Relaxed structures: C2/m Nb2Se(100) on F-43m GaAs(110)

3 cells of Nb2Se(100) on 4 of GaAs(110), with [010] along [1-1-1]; the film is strained by −0.9% and −4.8% in the plane and +2.3% along its normal. The learned potential PET-MAD placed the film on the substrate, for up to three pairs of terminations. DFT then relaxed up to 6 Å on each side of the interface, with the rest of the substrate held and the rest of the film rigid, and the same atoms of each slab alone.

The interface (48 As, 48 Ga, 48 Nb and 24 Se atoms), relaxed in r2SCAN+rVV10:
168
Lattice="7.9899 5.6497 0 -7.9899 5.6497 0 0 0 50.4" pbc="T T F"
As -0.008 1.229 6.844
As -4.003 6.878 6.844
As -0.008 6.878 6.844
As 3.987 6.878 6.844
Ga -2.005 2.421 7.513
Ga 1.99 2.421 7.513
Ga -2.005 8.071 7.513
Ga 1.99 8.071 7.513
Ga -0.001 0.015 8.998
Ga -3.996 5.665 8.998
Ga -0.001 5.665 8.998
Ga 3.994 5.665 8.998
As -5.995 4.246 9.097
As -2 4.246 9.097
As 1.995 4.246 9.097
As 5.99 4.246 9.097
As -0.001 1.387 11.063
Ga -1.998 2.811 11.095
Ga 1.997 2.811 11.095
As -3.996 7.037 11.063
As -0.001 7.037 11.063
As 3.994 7.037 11.063
Ga -1.998 8.46 11.095
Ga 1.997 8.46 11.095
Ga 0 0 13.077
As -5.992 4.237 13.077
As -1.998 4.237 13.077
As 1.998 4.237 13.077
As 5.992 4.237 13.077
Ga -3.995 5.65 13.077
Ga 0 5.65 13.077
Ga 3.995 5.65 13.077
As 0 1.412 15.074
Ga -1.998 2.825 15.074
Ga 1.998 2.825 15.074
As -3.995 7.062 15.074
As 0 7.062 15.074
As 3.995 7.062 15.074
Ga -1.998 8.475 15.074
Ga 1.997 8.475 15.074
Ga 0 0 17.072
As -5.992 4.237 17.072
As -1.998 4.237 17.072
As 1.998 4.237 17.072
As 5.992 4.237 17.072
Ga -3.995 5.65 17.072
Ga 0 5.65 17.072
Ga 3.995 5.65 17.072
As 0 1.412 19.069
Ga -1.998 2.825 19.069
Ga 1.998 2.825 19.069
As -3.995 7.062 19.069
As 0 7.062 19.069
As 3.995 7.062 19.069
Ga -1.998 8.475 19.069
Ga 1.997 8.475 19.069
Ga 0 0 21.067
As -5.992 4.237 21.067
As -1.998 4.237 21.067
As 1.998 4.237 21.067
As 5.992 4.237 21.067
Ga -3.995 5.65 21.067
Ga 0 5.65 21.067
Ga 3.995 5.65 21.067
As 0 1.412 23.064
Ga -1.998 2.825 23.064
Ga 1.998 2.825 23.064
As -3.995 7.062 23.064
As 0 7.062 23.064
As 3.995 7.062 23.064
Ga -1.998 8.475 23.064
Ga 1.997 8.475 23.064
As -5.993 4.259 25.014
As -1.998 4.265 25.047
Ga -0.02 11.257 25.001
As 2.017 4.255 25.077
Ga 4.033 5.631 25.072
Ga -3.988 5.667 25.063
Ga 0.004 5.67 25.095
As -1.984 9.826 25.087
As -0.044 1.464 26.892
Ga 1.997 2.765 27.013
Ga -2.018 2.876 27.047
As 3.969 7.114 27.013
Ga 1.988 8.496 26.983
As -3.949 7.046 27.11
Ga -1.903 8.408 27.113
As 0.08 6.968 27.185
Ga -3.995 5.313 28.843
Ga 0.084 0.249 28.943
As 5.873 4.474 28.863
As 1.905 9.807 28.994
As -1.937 4.051 29.192
Ga 0.1 5.475 29.232
Ga 4.175 6.144 29.238
As 1.969 3.524 29.378
Nb 3.965 3.805 31.076
Nb 1.166 1.831 31.262
Nb 6.539 5.563 31.278
Se -4.256 6.771 31.283
Se -1.553 8.571 31.459
Nb -1.463 2.738 31.613
Se 1.017 10.56 31.573
Nb 1.189 4.678 31.674
Nb 3.928 6.499 31.823
Se 1.45 7.184 32.243
Se -3.894 3.424 32.275
Se -1.232 5.272 32.288
Nb -5.239 5.372 33.38
Nb -2.63 7.212 33.357
Nb 0.071 9.072 33.434
Nb 2.721 2.54 33.691
Nb 5.394 4.394 33.741
Nb 0.056 0.642 33.769
Nb 0.108 3.4 33.969
Nb 2.774 5.281 33.995
Nb 5.452 7.181 34.005
Nb -2.574 4.366 34.378
Nb 0.099 6.236 34.363
Nb 2.767 8.137 34.372
Se -3.967 6.313 35.438
Se -1.301 8.173 35.442
Se 1.387 10.072 35.446
Nb 1.599 1.257 36.227
Nb -1.061 2.266 36.242
Nb 4.263 3.141 36.227
Nb 1.603 4.149 36.242
Nb 6.926 5.024 36.227
Nb 4.266 6.032 36.242
Se -3.567 2.98 36.41
Se -0.904 4.863 36.41
Se 1.76 6.747 36.41
Se -5.397 5.504 38.477
Se -2.733 7.387 38.477
Se -0.07 9.271 38.477
Nb 0.09 0.568 38.654
Nb 2.753 2.451 38.654
Nb 0.091 3.46 38.674
Nb 5.416 4.334 38.654
Nb 2.754 5.343 38.674
Nb 5.418 7.227 38.674
Se -2.345 4.061 39.483
Se 0.318 5.944 39.483
Se 2.981 7.827 39.483
Nb -3.721 5.974 40.526
Nb -1.058 7.858 40.526
Nb 1.606 9.741 40.526
Nb 1.582 1.306 40.839
Nb 4.245 3.189 40.839
Nb 6.908 5.072 40.839
Nb -1.062 2.243 41.142
Nb 1.601 4.127 41.142
Nb 4.265 6.01 41.142
Nb -3.729 3.182 41.545
Nb -1.065 5.066 41.545
Nb 1.598 6.949 41.545
Se -5.096 5.099 42.665
Se -2.433 6.982 42.665
Se 0.231 8.866 42.665
Nb -7.578 5.787 43.07
Nb -4.915 7.67 43.07
Nb -2.251 9.553 43.07
Nb 0.488 2.867 43.406
Nb 3.151 4.75 43.406
Nb 5.815 6.634 43.406
Se -2.032 3.604 43.575
Se 0.631 5.487 43.575
Se 3.295 7.37 43.575

The strained slab of C2/m Nb2Se(100) alone (48 Nb and 24 Se atoms), relaxed in r2SCAN+rVV10:
72
Lattice="7.9899 5.6497 0 -7.9899 5.6497 0 0 0 25.6" pbc="T T F"
Se -4.252 6.723 6.675
Se -1.589 8.607 6.675
Se 1.075 10.49 6.675
Nb 1.227 1.802 6.835
Nb 3.89 3.685 6.835
Nb 6.554 5.568 6.835
Nb -1.344 2.632 7.14
Nb 1.32 4.515 7.14
Nb 3.983 6.398 7.14
Se -3.84 3.341 7.566
Se -1.177 5.225 7.566
Se 1.487 7.108 7.566
Nb -5.203 5.246 8.716
Nb -2.54 7.129 8.716
Nb 0.124 9.012 8.716
Nb 0.103 0.573 9.09
Nb 2.767 2.456 9.09
Nb 5.43 4.339 9.09
Nb 0.142 3.361 9.364
Nb 2.805 5.244 9.364
Nb 5.468 7.127 9.364
Nb -2.557 4.347 9.685
Nb 0.106 6.23 9.685
Nb 2.769 8.114 9.685
Se -3.935 6.264 10.764
Se -1.272 8.148 10.764
Se 1.391 10.031 10.764
Nb 1.615 1.226 11.579
Nb -1.046 2.235 11.594
Nb 4.278 3.109 11.579
Nb 1.618 4.118 11.594
Nb 6.941 4.992 11.579
Nb 4.281 6.001 11.594
Se -3.552 2.949 11.762
Se -0.888 4.832 11.762
Se 1.775 6.715 11.762
Se -5.381 5.473 13.829
Se -2.718 7.356 13.829
Se -0.055 9.239 13.829
Nb 0.105 0.536 14.006
Nb 2.768 2.42 14.006
Nb 0.106 3.429 14.026
Nb 5.431 4.303 14.006
Nb 2.77 5.312 14.026
Nb 5.433 7.195 14.026
Se -2.33 4.029 14.835
Se 0.333 5.913 14.835
Se 2.996 7.796 14.835
Nb -3.706 5.943 15.878
Nb -1.043 7.826 15.878
Nb 1.621 9.709 15.878
Nb 1.597 1.275 16.191
Nb 4.26 3.158 16.191
Nb 6.924 5.041 16.191
Nb -1.047 2.212 16.494
Nb 1.617 4.095 16.494
Nb 4.28 5.979 16.494
Nb -3.713 3.151 16.897
Nb -1.05 5.034 16.897
Nb 1.613 6.918 16.897
Se -5.08 5.068 18.017
Se -2.417 6.951 18.017
Se 0.246 8.834 18.017
Nb -7.563 5.756 18.422
Nb -4.899 7.639 18.422
Nb -2.236 9.522 18.422
Nb 0.503 2.836 18.758
Nb 3.167 4.719 18.758
Nb 5.83 6.602 18.758
Se -2.017 3.573 18.927
Se 0.647 5.456 18.927
Se 3.31 7.339 18.927
